Relaxed structures: Cu7In3 with Au on 6 of 28 Cu sites

The cell and atoms relaxed within their starting symmetry. The learned potential PET-MAD chose the sites of any additives.

The crystal (Au6Cu22In12), relaxed in r2SCAN:
{"group": "P-1", "cell": {"a": 6.885, "b": 9.222, "c": 10.213, "alpha": 73.15, "beta": 83.16, "gamma": 89.39}, "sites": [["Au", "2i", 0.1485, 0.5324, 0.3049], ["Au", "2i", 0.3131, 0.1416, 0.0725], ["Au", "2i", 0.4684, 0.7176, 0.3359], ["Cu", "1a", 0, 0, 0], ["Cu", "1b", 0, 0, 0.5], ["Cu", "2i", 0.0222, 0.9803, 0.2538], ["Cu", "2i", 0.0679, 0.7686, 0.9086], ["Cu", "2i", 0.1232, 0.235, 0.2931], ["Cu", "2i", 0.1644, 0.5743, 0.7738], ["Cu", "2i", 0.2262, 0.4455, 0.5692], ["Cu", "2i", 0.2427, 0.8567, 0.6618], ["Cu", "2i", 0.2617, 0.1457, 0.5759], ["Cu", "2i", 0.3267, 0.996, 0.8284], ["Cu", "2i", 0.4192, 0.6989, 0.8691], ["Cu", "2i", 0.4751, 0.4193, 0.8686], ["In", "2i", 0.0832, 0.7225, 0.482], ["In", "2i", 0.1432, 0.2618, 0.8208], ["In", "2i", 0.2033, 0.4642, 0.0545], ["In", "2i", 0.3101, 0.8307, 0.0907], ["In", "2i", 0.3829, 0.0165, 0.3671], ["In", "2i", 0.4835, 0.3597, 0.3785]]}
